Relaxed crystal structures

Lu7ZrW8O32 (P1), relaxed in r2SCAN+U:
{"group": "P1", "cell": {"a": 8.704, "b": 9.33, "c": 8.712, "alpha": 111.87, "beta": 104.22, "gamma": 109.48}, "sites": [["Zr", "1a", 0.7643, 0.3816, 0.3891], ["Lu", "1a", 0.2448, 0.1249, 0.1194], ["Lu", "1a", 0.2531, 0.374, 0.8816], ["Lu", "1a", 0.7447, 0.1243, 0.6182], ["Lu", "1a", 0.2586, 0.8771, 0.3807], ["Lu", "1a", 0.7415, 0.6254, 0.1123], ["Lu", "1a", 0.7561, 0.8697, 0.8809], ["Lu", "1a", 0.2372, 0.6244, 0.6169], ["W", "1a", 0.5261, 0.1264, 0.902], ["W", "1a", 0.4731, 0.875, 0.0991], ["W", "1a", 0.0263, 0.126, 0.4004], ["W", "1a", 0.9744, 0.8729, 0.5992], ["W", "1a", 0.0253, 0.6254, 0.9018], ["W", "1a", 0.9729, 0.3759, 0.0963], ["W", "1a", 0.5219, 0.6234, 0.3961], ["W", "1a", 0.4791, 0.3793, 0.6027], ["O", "1a", 0.66, 0.8227, 0.0808], ["O", "1a", 0.34, 0.1775, 0.9208], ["O", "1a", 0.5124, 0.928, 0.3378], ["O", "1a", 0.4931, 0.0734, 0.6639], ["O", "1a", 0.2903, 0.6398, 0.9074], ["O", "1a", 0.7091, 0.3621, 0.0947], ["O", "1a", 0.5366, 0.1182, 0.1588], ["O", "1a", 0.4746, 0.8905, 0.8503], ["O", "1a", 0.16, 0.8229, 0.5789], ["O", "1a", 0.8436, 0.1858, 0.4221], ["O", "1a", 0.0097, 0.9278, 0.8379], ["O", "1a", 0.993, 0.0708, 0.163], ["O", "1a", 0.7893, 0.635, 0.4087], ["O", "1a", 0.2098, 0.3607, 0.5879], ["O", "1a", 0.0203, 0.1083, 0.6499], ["O", "1a", 0.9764, 0.8895, 0.3484], ["O", "1a", 0.1612, 0.325, 0.0866], ["O", "1a", 0.8193, 0.6622, 0.9006], ["O", "1a", -0.0014, 0.4253, 0.3363], ["O", "1a", 0.9765, 0.5643, 0.644], ["O", "1a", 0.7898, 0.1388, 0.9171], ["O", "1a", 0.2178, 0.8676, 0.0931], ["O", "1a", 0.0195, 0.6111, 0.1511], ["O", "1a", 0.9764, 0.3843, 0.8506], ["O", "1a", 0.6581, 0.3169, 0.5683], ["O", "1a", 0.3371, 0.676, 0.4155], ["O", "1a", 0.5024, 0.4207, 0.835], ["O", "1a", 0.4895, 0.5722, 0.1598], ["O", "1a", 0.2929, 0.1433, 0.4155], ["O", "1a", 0.7087, 0.8574, 0.587], ["O", "1a", 0.5147, 0.6083, 0.6457], ["O", "1a", 0.49, 0.3913, 0.3485]]}

SrLu7W8O32 (P1), relaxed in r2SCAN+U:
{"group": "P1", "cell": {"a": 8.765, "b": 9.44, "c": 8.765, "alpha": 112.06, "beta": 103.43, "gamma": 109.81}, "sites": [["Sr", "1a", 0.7528, 0.3752, 0.3797], ["Lu", "1a", 0.2407, 0.1229, 0.1175], ["Lu", "1a", 0.2603, 0.376, 0.878], ["Lu", "1a", 0.7409, 0.1234, 0.6143], ["Lu", "1a", 0.2601, 0.8776, 0.3868], ["Lu", "1a", 0.7369, 0.626, 0.115], ["Lu", "1a", 0.7601, 0.8732, 0.8843], ["Lu", "1a", 0.2482, 0.6273, 0.6197], ["W", "1a", 0.5225, 0.1197, 0.8994], ["W", "1a", 0.4722, 0.8748, 0.0989], ["W", "1a", 0.0292, 0.1211, 0.4008], ["W", "1a", 0.9735, 0.8754, 0.597], ["W", "1a", 0.0309, 0.6296, 0.9045], ["W", "1a", 0.9698, 0.3732, 0.0889], ["W", "1a", 0.5283, 0.6304, 0.4059], ["W", "1a", 0.4738, 0.3781, 0.5986], ["O", "1a", 0.6546, 0.8208, 0.0792], ["O", "1a", 0.35, 0.1864, 0.9257], ["O", "1a", 0.5079, 0.9307, 0.3368], ["O", "1a", 0.4924, 0.0642, 0.6634], ["O", "1a", 0.2898, 0.6379, 0.9183], ["O", "1a", 0.7181, 0.3624, 0.0639], ["O", "1a", 0.5048, 0.0999, 0.1383], ["O", "1a", 0.4731, 0.8864, 0.8472], ["O", "1a", 0.1555, 0.8184, 0.5779], ["O", "1a", 0.8438, 0.1666, 0.4192], ["O", "1a", 0.0097, 0.9304, 0.8349], ["O", "1a", 0.9928, 0.0669, 0.162], ["O", "1a", 0.7869, 0.6504, 0.4058], ["O", "1a", 0.2097, 0.363, 0.5824], ["O", "1a", 0.0332, 0.1125, 0.6522], ["O", "1a", 0.9796, 0.887, 0.3467], ["O", "1a", 0.1467, 0.3192, 0.0693], ["O", "1a", 0.8457, 0.682, 0.9248], ["O", "1a", 0.0204, 0.4214, 0.3169], ["O", "1a", 1.0043, 0.5808, 0.6748], ["O", "1a", 0.7891, 0.1371, 0.9213], ["O", "1a", 0.2089, 0.8613, 0.091], ["O", "1a", 0.0344, 0.608, 0.1487], ["O", "1a", 0.9687, 0.3864, 0.849], ["O", "1a", 0.6501, 0.3184, 0.5959], ["O", "1a", 0.3456, 0.6846, 0.427], ["O", "1a", 0.5068, 0.4378, 0.8387], ["O", "1a", 0.4869, 0.5671, 0.1651], ["O", "1a", 0.2901, 0.1381, 0.4164], ["O", "1a", 0.7107, 0.8662, 0.5894], ["O", "1a", 0.5258, 0.6173, 0.6556], ["O", "1a", 0.4502, 0.3896, 0.3511]]}

Lu7CoW8O32 (C2), relaxed in r2SCAN+U:
{"group": "C2", "cell": {"a": 13.656, "b": 10.902, "c": 15.191, "beta": 91.43}, "sites": [["Lu", "2a", 0, 0, 0], ["Lu", "2b", 0, 0.4909, 0.5], ["Lu", "4c", 0.1213, 0.7278, 0.3727], ["Lu", "4c", 0.1233, 0.2332, 0.3719], ["Lu", "4c", 0.1245, 0.2302, 0.8754], ["Lu", "4c", 0.1262, 0.733, 0.8756], ["Lu", "4c", 0.2495, 0.0033, 0.2481], ["Lu", "4c", 0.2495, 0.5012, 0.2483], ["Co", "2a", 0, 0.534, 0], ["Co", "2b", 0, 0.0241, 0.5], ["W", "4c", 0.0002, 0.9624, 0.7436], ["W", "4c", 0.0006, 0.462, 0.7557], ["W", "4c", 0.1232, 0.2666, 0.6267], ["W", "4c", 0.1245, 0.767, 0.6247], ["W", "4c", 0.1246, 0.7704, 0.1261], ["W", "4c", 0.1256, 0.2711, 0.1228], ["W", "4c", 0.2483, 0.4639, 0.9994], ["W", "4c", 0.2479, 0.957, 0.499], ["O", "4c", 0.0025, 0.399, 0.6322], ["O", "4c", 0.0023, 0.402, 0.126], ["O", "4c", 0.0034, 0.903, 0.1353], ["O", "4c", 0.0035, 0.8998, 0.6217], ["O", "4c", 0.023, 0.1592, 0.5962], ["O", "4c", 0.0226, 0.6628, 0.1006], ["O", "4c", 0.0238, 0.1607, 0.0963], ["O", "4c", 0.0265, 0.6574, 0.5919], ["O", "4c", 0.1005, 0.0721, 0.7737], ["O", "4c", 0.0997, 0.5697, 0.279], ["O", "4c", 0.1016, 0.072, 0.2819], ["O", "4c", 0.1023, 0.5742, 0.7764], ["O", "4c", 0.1222, 0.332, 0.7459], ["O", "4c", 0.1229, 0.8311, 0.742], ["O", "4c", 0.1229, 0.8335, 0.0066], ["O", "4c", 0.1242, 0.332, 0.2438], ["O", "4c", 0.1236, 0.8332, 0.2487], ["O", "4c", 0.1267, 0.3278, 0.5044], ["O", "4c", 0.1427, 0.3192, 0.0046], ["O", "4c", 0.1458, 0.5708, 0.9742], ["O", "4c", 0.1492, 0.0616, 0.479], ["O", "4c", 0.1496, 0.0697, 0.9692], ["O", "4c", 0.1515, 0.813, 0.5019], ["O", "4c", 0.1524, 0.5609, 0.4735], ["O", "4c", 0.2252, 0.6612, 0.155], ["O", "4c", 0.2263, 0.1594, 0.1525], ["O", "4c", 0.2284, 0.1628, 0.6531], ["O", "4c", 0.2294, 0.6606, 0.6509], ["O", "4c", 0.238, 0.407, 0.6191], ["O", "4c", 0.2435, 0.9036, 0.6196], ["O", "4c", 0.2473, 0.9011, 0.1207], ["O", "4c", 0.2476, 0.8992, 0.8792]]}

Lu7GaW8O32 (C2), relaxed in r2SCAN+U:
{"group": "C2", "cell": {"a": 13.634, "b": 10.915, "c": 10.076, "beta": 131.25}, "sites": [["Lu", "2a", 0, 0, 0], ["Lu", "2a", 0, 0.496, 0], ["Lu", "2b", 0, 0.5007, 0.5], ["Lu", "4c", 0.2467, 0.2646, 0.2468], ["Lu", "4c", 0.2496, 0.2715, 0.7506], ["Ga", "2b", 0, 0.9595, 0.5], ["W", "4c", 0.0014, 0.7294, 0.7522], ["W", "4c", 0.0029, 0.2294, 0.2554], ["W", "4c", 0.2439, 0.0363, 0.9874], ["W", "4c", 0.2499, 0.0395, 0.5024], ["O", "4c", 0.0711, 0.3392, 0.6895], ["O", "4c", 0.0709, 0.8387, 0.1924], ["O", "4c", 0.0738, 0.8356, 0.689], ["O", "4c", 0.0773, 0.3417, 0.2003], ["O", "4c", 0.1149, 0.092, 0.7417], ["O", "4c", 0.1189, 0.6669, 0.4877], ["O", "4c", 0.1196, 0.168, 0.9839], ["O", "4c", 0.1237, 0.5986, 0.2575], ["O", "4c", 0.1264, 0.6675, 0.9953], ["O", "4c", 0.1298, 0.1003, 0.2584], ["O", "4c", 0.1313, 0.5975, 0.7681], ["O", "4c", 0.1412, 0.1835, 0.4937], ["O", "4c", 0.1619, 0.9382, 0.5481], ["O", "4c", 0.175, 0.928, 0.0511], ["O", "4c", 0.178, 0.4256, 0.0593], ["O", "4c", 0.1816, 0.4323, 0.5611]]}

Lu7HfW8O32 (P1), relaxed in r2SCAN+U:
{"group": "P1", "cell": {"a": 8.699, "b": 9.319, "c": 8.709, "alpha": 111.85, "beta": 104.3, "gamma": 109.44}, "sites": [["Hf", "1a", 0.764, 0.3809, 0.3887], ["Lu", "1a", 0.2449, 0.1252, 0.1199], ["Lu", "1a", 0.2529, 0.3736, 0.8815], ["Lu", "1a", 0.7448, 0.1242, 0.618], ["Lu", "1a", 0.2587, 0.877, 0.3807], ["Lu", "1a", 0.7416, 0.625, 0.1123], ["Lu", "1a", 0.756, 0.869, 0.8806], ["Lu", "1a", 0.2369, 0.6239, 0.6166], ["W", "1a", 0.5261, 0.1264, 0.9022], ["W", "1a", 0.4734, 0.8753, 0.0992], ["W", "1a", 0.0261, 0.1261, 0.4005], ["W", "1a", 0.9741, 0.8717, 0.599], ["W", "1a", 0.0253, 0.6251, 0.9011], ["W", "1a", 0.9721, 0.3755, 0.0963], ["W", "1a", 0.5219, 0.6227, 0.3958], ["W", "1a", 0.48, 0.3794, 0.6031], ["O", "1a", 0.6604, 0.8227, 0.0813], ["O", "1a", 0.3397, 0.1769, 0.9207], ["O", "1a", 0.5127, 0.9277, 0.3379], ["O", "1a", 0.4934, 0.074, 0.6642], ["O", "1a", 0.2906, 0.6401, 0.9076], ["O", "1a", 0.7089, 0.3618, 0.0975], ["O", "1a", 0.5385, 0.1192, 0.1603], ["O", "1a", 0.476, 0.8904, 0.8502], ["O", "1a", 0.1608, 0.8232, 0.5793], ["O", "1a", 0.8437, 0.1872, 0.4221], ["O", "1a", 0.01, 0.9275, 0.8381], ["O", "1a", 0.9929, 0.0707, 0.1631], ["O", "1a", 0.7898, 0.6334, 0.4085], ["O", "1a", 0.2098, 0.3604, 0.5887], ["O", "1a", 0.0197, 0.1074, 0.6494], ["O", "1a", 0.9765, 0.8891, 0.3483], ["O", "1a", 0.162, 0.3258, 0.0875], ["O", "1a", 0.818, 0.6607, 0.8993], ["O", "1a", -0.0029, 0.4248, 0.3362], ["O", "1a", 0.976, 0.5637, 0.6432], ["O", "1a", 0.7901, 0.1387, 0.9179], ["O", "1a", 0.2178, 0.8676, 0.0934], ["O", "1a", 0.0197, 0.6108, 0.1508], ["O", "1a", 0.9772, 0.384, 0.8506], ["O", "1a", 0.6586, 0.3168, 0.567], ["O", "1a", 0.337, 0.6753, 0.4149], ["O", "1a", 0.5024, 0.4195, 0.835], ["O", "1a", 0.4896, 0.5722, 0.1598], ["O", "1a", 0.293, 0.1435, 0.4157], ["O", "1a", 0.7085, 0.8569, 0.5878], ["O", "1a", 0.5141, 0.6077, 0.6455], ["O", "1a", 0.4929, 0.3911, 0.3485]]}

Lu7HfW8O32 (C2), relaxed in HSE06:
{"group": "C2", "cell": {"a": 13.666, "b": 10.744, "c": 10.093, "beta": 130.85}, "sites": [["Lu", "2a", 0, 0, 0], ["Lu", "2a", 0, 0.4976, 0], ["Lu", "2b", 0, 0.0014, 0.5], ["Lu", "4c", 0.2479, 0.2655, 0.7497], ["Lu", "4c", 0.2494, 0.2651, 0.2503], ["Hf", "2b", 0, 0.4935, 0.5], ["W", "4c", 0.0003, 0.2299, 0.2504], ["W", "4c", 0.001, 0.7304, 0.253], ["W", "4c", 0.2494, 0.5342, 0.999], ["W", "4c", 0.2492, 0.5357, 0.4994], ["O", "4c", 0.0684, 0.3451, 0.6837], ["O", "4c", 0.0739, 0.8392, 0.1971], ["O", "4c", 0.0742, 0.8398, 0.6957], ["O", "4c", 0.0761, 0.3418, 0.1992], ["O", "4c", 0.1114, 0.6586, 0.4871], ["O", "4c", 0.1181, 0.6646, 0.9834], ["O", "4c", 0.1188, 0.1633, 0.4872], ["O", "4c", 0.1218, 0.1642, 0.9891], ["O", "4c", 0.1259, 0.5938, 0.7565], ["O", "4c", 0.131, 0.5996, 0.2649], ["O", "4c", 0.1325, 0.0995, 0.2646], ["O", "4c", 0.1343, 0.1019, 0.7649], ["O", "4c", 0.1712, 0.4293, 0.5557], ["O", "4c", 0.1744, 0.9242, 0.549], ["O", "4c", 0.1772, 0.4248, 0.0558], ["O", "4c", 0.1773, 0.9249, 0.0553]]}

Lu7ScW8O32 (C2), relaxed in r2SCAN+U:
{"group": "C2", "cell": {"a": 13.688, "b": 10.741, "c": 10.112, "beta": 131.01}, "sites": [["Lu", "2a", 0, 0, 0], ["Lu", "2a", 0, 0.4992, 0], ["Lu", "2b", 0, 0.4999, 0.5], ["Lu", "4c", 0.2491, 0.7653, 0.7493], ["Lu", "4c", 0.2496, 0.2648, 0.7493], ["Sc", "2b", 0, 0.9954, 0.5], ["W", "4c", 0.0009, 0.2306, 0.2523], ["W", "4c", 0.0006, 0.7323, 0.7496], ["W", "4c", 0.2491, 0.0334, 0.5012], ["W", "4c", 0.2485, 0.0335, 0.9974], ["O", "4c", 0.0724, 0.8422, 0.6912], ["O", "4c", 0.0744, 0.8406, 0.1959], ["O", "4c", 0.0746, 0.3406, 0.6951], ["O", "4c", 0.076, 0.3409, 0.1985], ["O", "4c", 0.1174, 0.1647, 0.9853], ["O", "4c", 0.1172, 0.6642, 0.4861], ["O", "4c", 0.1175, 0.1639, 0.4879], ["O", "4c", 0.1191, 0.665, 0.9875], ["O", "4c", 0.1279, 0.0961, 0.7577], ["O", "4c", 0.1322, 0.0994, 0.2642], ["O", "4c", 0.1317, 0.5999, 0.2628], ["O", "4c", 0.1332, 0.6005, 0.7647], ["O", "4c", 0.1699, 0.927, 0.5529], ["O", "4c", 0.1753, 0.9239, 0.0538], ["O", "4c", 0.1757, 0.4236, 0.0548], ["O", "4c", 0.176, 0.424, 0.5533]]}

Lu7FeW8O32 (P1), relaxed in r2SCAN+U:
{"group": "P1", "cell": {"a": 8.735, "b": 9.37, "c": 8.734, "alpha": 112.31, "beta": 102.68, "gamma": 110.43}, "sites": [["Fe", "1a", 0.7793, 0.3709, 0.4107], ["Lu", "1a", 0.241, 0.123, 0.116], ["Lu", "1a", 0.2575, 0.3757, 0.878], ["Lu", "1a", 0.7398, 0.1238, 0.6137], ["Lu", "1a", 0.2625, 0.8766, 0.3892], ["Lu", "1a", 0.7327, 0.625, 0.1146], ["Lu", "1a", 0.7615, 0.8729, 0.8844], ["Lu", "1a", 0.2465, 0.6273, 0.621], ["W", "1a", 0.526, 0.1251, 0.9042], ["W", "1a", 0.4768, 0.8843, 0.102], ["W", "1a", 0.0264, 0.1187, 0.401], ["W", "1a", 0.9665, 0.8635, 0.5905], ["W", "1a", 0.0315, 0.6278, 0.9018], ["W", "1a", 0.9663, 0.3758, 0.0948], ["W", "1a", 0.5266, 0.6238, 0.4039], ["W", "1a", 0.4712, 0.3744, 0.5937], ["O", "1a", 0.6549, 0.8225, 0.0792], ["O", "1a", 0.3517, 0.1894, 0.9285], ["O", "1a", 0.5093, 0.932, 0.3376], ["O", "1a", 0.4944, 0.0712, 0.6652], ["O", "1a", 0.2912, 0.6407, 0.9185], ["O", "1a", 0.7217, 0.3686, 0.0483], ["O", "1a", 0.5356, 0.1236, 0.1567], ["O", "1a", 0.4713, 0.8891, 0.8497], ["O", "1a", 0.1557, 0.8156, 0.5775], ["O", "1a", 0.8468, 0.1749, 0.4219], ["O", "1a", 0.0087, 0.9282, 0.8325], ["O", "1a", 0.9934, 0.0664, 0.1633], ["O", "1a", 0.7825, 0.6261, 0.4102], ["O", "1a", 0.2093, 0.3624, 0.5823], ["O", "1a", 0.0341, 0.1076, 0.6492], ["O", "1a", 0.9717, 0.8779, 0.3442], ["O", "1a", 0.1432, 0.3216, 0.0751], ["O", "1a", 0.8486, 0.6816, 0.9265], ["O", "1a", -0.0086, 0.4177, 0.3195], ["O", "1a", 0.9956, 0.5693, 0.666], ["O", "1a", 0.7875, 0.1352, 0.9231], ["O", "1a", 0.2157, 0.8675, 0.0864], ["O", "1a", 0.0467, 0.6117, 0.1488], ["O", "1a", 0.9682, 0.3838, 0.8458], ["O", "1a", 0.6523, 0.3188, 0.569], ["O", "1a", 0.3428, 0.6792, 0.4254], ["O", "1a", 0.5059, 0.4366, 0.8338], ["O", "1a", 0.4852, 0.565, 0.163], ["O", "1a", 0.2856, 0.133, 0.4182], ["O", "1a", 0.7113, 0.8629, 0.5842], ["O", "1a", 0.5294, 0.6172, 0.6557], ["O", "1a", 0.4375, 0.3844, 0.3489]]}

BaLu7W8O32 (P1), relaxed in r2SCAN+U:
{"group": "P1", "cell": {"a": 8.821, "b": 9.489, "c": 8.812, "alpha": 112.26, "beta": 103.27, "gamma": 109.89}, "sites": [["Ba", "1a", 0.7595, 0.376, 0.3846], ["Lu", "1a", 0.2382, 0.1255, 0.1147], ["Lu", "1a", 0.2627, 0.3732, 0.8838], ["Lu", "1a", 0.7382, 0.1197, 0.6185], ["Lu", "1a", 0.2617, 0.8774, 0.3888], ["Lu", "1a", 0.7356, 0.625, 0.1169], ["Lu", "1a", 0.7596, 0.8784, 0.8836], ["Lu", "1a", 0.2552, 0.628, 0.6165], ["W", "1a", 0.5279, 0.1204, 0.9015], ["W", "1a", 0.4743, 0.8739, 0.0993], ["W", "1a", 0.0332, 0.1198, 0.403], ["W", "1a", 0.9771, 0.8786, 0.599], ["W", "1a", 0.0344, 0.6281, 0.9159], ["W", "1a", 0.9739, 0.3696, 0.0929], ["W", "1a", 0.5317, 0.6302, 0.4077], ["W", "1a", 0.4708, 0.376, 0.5998], ["O", "1a", 0.6533, 0.8172, 0.0751], ["O", "1a", 0.3527, 0.1836, 0.9245], ["O", "1a", 0.5062, 0.9317, 0.3363], ["O", "1a", 0.49, 0.0595, 0.6637], ["O", "1a", 0.2894, 0.6353, 0.934], ["O", "1a", 0.7178, 0.3622, 0.0559], ["O", "1a", 0.4979, 0.0932, 0.1319], ["O", "1a", 0.4744, 0.8846, 0.8475], ["O", "1a", 0.1517, 0.8137, 0.5752], ["O", "1a", 0.842, 0.1529, 0.4208], ["O", "1a", 0.0064, 0.9263, 0.8326], ["O", "1a", 0.9918, 0.0653, 0.1628], ["O", "1a", 0.7875, 0.6569, 0.4026], ["O", "1a", 0.2089, 0.3626, 0.5817], ["O", "1a", 0.0367, 0.1134, 0.6549], ["O", "1a", 0.9825, 0.8874, 0.3461], ["O", "1a", 0.1485, 0.3065, 0.0602], ["O", "1a", 0.8509, 0.6718, 0.9195], ["O", "1a", 0.0411, 0.4348, 0.3288], ["O", "1a", 1.0242, 0.6005, 0.7009], ["O", "1a", 0.7892, 0.1313, 0.9085], ["O", "1a", 0.2087, 0.8581, 0.086], ["O", "1a", 0.0436, 0.6134, 0.1494], ["O", "1a", 0.9658, 0.3898, 0.8482], ["O", "1a", 0.6459, 0.3158, 0.6053], ["O", "1a", 0.3559, 0.6921, 0.4332], ["O", "1a", 0.5069, 0.442, 0.84], ["O", "1a", 0.491, 0.5643, 0.1672], ["O", "1a", 0.2915, 0.1371, 0.4131], ["O", "1a", 0.7133, 0.8657, 0.5884], ["O", "1a", 0.5287, 0.6185, 0.658], ["O", "1a", 0.445, 0.3903, 0.3547]]}

Lu7InW8O32 (C2), relaxed in r2SCAN+U:
{"group": "C2", "cell": {"a": 13.727, "b": 10.784, "c": 10.127, "beta": 131.12}, "sites": [["Lu", "2a", 0, 0, 0], ["Lu", "2a", 0, 0.5, 0], ["Lu", "2b", 0, 0.0016, 0.5], ["Lu", "4c", 0.2491, 0.7672, 0.749], ["Lu", "4c", 0.2497, 0.7659, 0.2501], ["In", "2b", 0, 0.4964, 0.5], ["W", "4c", 0.0004, 0.7323, 0.2511], ["W", "4c", 0.0009, 0.2321, 0.7511], ["W", "4c", 0.2487, 0.5346, 0.9976], ["W", "4c", 0.2498, 0.0366, 0.4991], ["O", "4c", 0.074, 0.3402, 0.1947], ["O", "4c", 0.0735, 0.842, 0.6947], ["O", "4c", 0.0754, 0.8418, 0.1971], ["O", "4c", 0.0764, 0.3398, 0.698], ["O", "4c", 0.1164, 0.1655, 0.4863], ["O", "4c", 0.1172, 0.6656, 0.9859], ["O", "4c", 0.1191, 0.1656, 0.9888], ["O", "4c", 0.1202, 0.6674, 0.4877], ["O", "4c", 0.1282, 0.6002, 0.7583], ["O", "4c", 0.1307, 0.0999, 0.2627], ["O", "4c", 0.1311, 0.5999, 0.2629], ["O", "4c", 0.1333, 0.1005, 0.7654], ["O", "4c", 0.1714, 0.4282, 0.551], ["O", "4c", 0.1755, 0.4255, 0.054], ["O", "4c", 0.1761, 0.9256, 0.0554], ["O", "4c", 0.1762, 0.927, 0.5547]]}
